Relaxed structures: R3m NiS(02-21) on F-43m SiGe(110)

2 cells of NiS(02-21) on 3 of SiGe(110), with [01-1-4] along [1-1-2]; the film is strained by +1.1% and −1.4% in the plane and +0.4% along its normal. The learned potential PET-MAD placed the film on the substrate, for up to three pairs of terminations. DFT then relaxed up to 6 Å on each side of the interface, with the rest of the substrate held and the rest of the film rigid, and the same atoms of each slab alone.

The interface (36 Ge, 6 H, 30 Ni, 30 S and 36 Si atoms), relaxed in r2SCAN+rVV10:
138
Lattice="3.9106 5.5305 0 -7.8213 5.5305 0 0 0 50.4" pbc="T T F"
H -1.949 3.64 7.45
H 1.962 3.64 7.45
H -1.949 9.171 7.45
H 0.014 0.519 7.48
H -3.897 6.05 7.48
H 0.014 6.05 7.48
Si 0.007 1.399 8.687
Ge -1.948 2.748 8.702
Si -3.903 6.929 8.687
Si 0.007 6.929 8.687
Ge -5.858 8.278 8.702
Ge -1.948 8.278 8.702
Si -5.86 4.153 10.621
Si -1.95 4.153 10.621
Si 1.961 4.153 10.621
Ge -7.814 5.533 10.622
Ge -3.903 5.533 10.622
Ge 0.007 5.533 10.622
Si 0.003 1.384 12.575
Ge -1.952 2.767 12.577
Si -3.908 6.914 12.575
Si 0.003 6.914 12.575
Ge -5.862 8.297 12.577
Ge -1.952 8.297 12.577
Ge 0 0 14.531
Si -5.866 4.148 14.531
Si -1.955 4.148 14.531
Si 1.955 4.148 14.531
Ge -3.911 5.53 14.531
Ge 0 5.531 14.531
Si 0 1.383 16.486
Ge -1.955 2.765 16.486
Ge 1.955 2.765 16.486
Si -3.911 6.913 16.486
Si 0 6.913 16.486
Ge -1.955 8.296 16.486
Ge 0 0 18.441
Si -5.866 4.148 18.441
Si -1.955 4.148 18.441
Si 1.955 4.148 18.441
Ge -3.911 5.53 18.441
Ge 0 5.531 18.441
Si 0 1.383 20.397
Ge -1.955 2.765 20.397
Ge 1.955 2.765 20.397
Si -3.911 6.913 20.397
Si 0 6.913 20.397
Ge -1.955 8.296 20.397
Ge 0 0 22.352
Si -5.866 4.148 22.352
Si -1.955 4.148 22.352
Si 1.955 4.148 22.352
Ge -3.911 5.53 22.352
Ge 0 5.531 22.352
Si 0 1.383 24.307
Ge -1.955 2.765 24.307
Ge 1.955 2.765 24.307
Si -3.911 6.913 24.307
Si 0 6.913 24.307
Ge -1.955 8.296 24.307
Si -5.842 4.175 26.235
Ge -3.882 5.524 26.218
Si -1.945 4.123 26.276
Si 1.945 4.171 26.264
Ge -7.812 5.536 26.291
Ge -0.014 5.537 26.295
Si -3.884 7.049 28.042
Ge -1.958 2.71 28.223
Ge 1.948 2.789 28.214
Ge -1.898 8.322 28.166
Si 0.015 1.359 28.285
Si -0.001 6.869 28.308
Ge -3.821 5.572 29.826
Si -5.798 4.266 30.042
Si -2.007 4.089 30.153
Si 2.01 4.139 30.197
Ge -0.026 5.432 30.28
Ge 0.073 0.104 30.394
S -3.832 6.716 31.842
S -1.079 8.828 31.837
Ni -4.614 8.711 31.94
Ni -2.824 3.357 32.097
S 1.126 3.256 32.248
S 1.844 6.971 32.359
Ni 0.124 1.189 32.587
Ni -1.724 6.845 32.638
Ni -5.524 5.338 32.728
Ni 0.357 5.384 32.663
S -1.709 4.747 33.206
S -3.629 10.142 33.248
Ni -5.667 7.51 33.977
Ni 0.4 7.404 34.056
S 0.132 1.823 34.795
S -4.947 5.608 34.837
S -1.681 7.433 34.796
S 0.912 5.409 34.864
Ni -0.701 3.87 35.181
Ni 3.134 5.312 35.191
Ni -2.726 5.389 35.159
Ni -2.607 9.431 35.172
S -2.756 3.197 35.642
S -4.676 8.666 35.647
Ni -6.562 6.023 36.457
Ni -0.703 6.025 36.457
S -0.135 4.039 37.351
S -2.759 5.891 37.353
S 3.107 5.891 37.353
S -2.091 9.569 37.351
Ni -1.729 2.392 37.66
Ni -3.78 3.841 37.661
Ni 2.086 3.841 37.661
Ni -3.684 7.922 37.66
S -5.722 7.215 38.188
S 0.144 7.215 38.188
Ni -1.758 4.524 38.919
Ni -3.713 10.054 38.919
S -1.202 2.556 39.841
S -3.798 4.391 39.844
S 2.068 4.391 39.844
S -3.157 8.086 39.841
Ni 1.018 2.389 40.19
Ni -4.696 6.428 40.19
Ni 1.17 6.428 40.19
Ni -0.938 7.92 40.19
S -6.754 5.757 40.539
S -0.888 5.757 40.539
Ni -2.828 3.011 41.506
Ni -4.783 8.542 41.506
Ni -0.041 0.833 42.336
Ni -5.81 4.911 42.331
Ni 0.056 4.911 42.331
Ni -1.997 6.364 42.336
S 0.953 2.914 42.4
S -4.177 6.543 42.398
S 1.689 6.544 42.398
S -1.003 8.444 42.4
S -1.889 4.339 42.98
S -3.845 9.869 42.98

The strained slab of R3m NiS(02-21) alone (30 Ni and 30 S atoms), relaxed in r2SCAN+rVV10:
60
Lattice="3.9106 5.5305 0 -7.8213 5.5305 0 0 0 25.6" pbc="T T F"
S -3.807 6.315 7.116
S -1.332 8.712 7.116
S -2.116 1.626 7.753
S 1.504 3.214 7.753
Ni -3.243 3.598 7.755
Ni -4.082 8.338 7.756
Ni -5.328 5.125 8.213
Ni -1.946 6.882 8.213
Ni 0.067 1.469 8.286
Ni 0.628 5.22 8.285
S -1.582 4.745 8.615
S -3.554 10.287 8.614
Ni 0.422 7.436 9.453
Ni -5.597 7.545 9.454
S -4.872 5.639 10.311
S -1.616 7.484 10.312
S 0.262 1.919 10.384
S 0.988 5.554 10.383
Ni -0.614 3.978 10.634
Ni -2.637 5.439 10.613
Ni 3.22 5.415 10.635
Ni -2.548 9.525 10.612
S -2.671 3.234 11.107
S -4.616 8.758 11.107
Ni -6.513 6.082 11.96
Ni -0.651 6.085 11.96
S -0.09 4.093 12.819
S -2.713 5.945 12.821
S 3.153 5.945 12.821
S -2.045 9.623 12.819
Ni -1.683 2.445 13.128
Ni -3.734 3.895 13.129
Ni 2.132 3.895 13.129
Ni -3.639 7.976 13.128
S -5.676 7.269 13.656
S 0.19 7.269 13.656
Ni -1.712 4.578 14.387
Ni -3.667 10.108 14.387
S -1.156 2.61 15.309
S -3.753 4.445 15.312
S 2.113 4.445 15.312
S -3.111 8.14 15.309
Ni 1.063 2.443 15.658
Ni -4.65 6.482 15.658
Ni 1.216 6.482 15.658
Ni -0.892 7.974 15.658
S -6.708 5.811 16.007
S -0.842 5.811 16.007
Ni -2.782 3.065 16.974
Ni -4.737 8.595 16.974
Ni 0.004 0.887 17.804
Ni -5.764 4.965 17.799
Ni 0.102 4.965 17.799
Ni -1.951 6.418 17.804
S 0.998 2.968 17.868
S -4.131 6.597 17.866
S 1.735 6.597 17.866
S -0.957 8.498 17.868
S -1.844 4.393 18.448
S -3.799 9.923 18.448
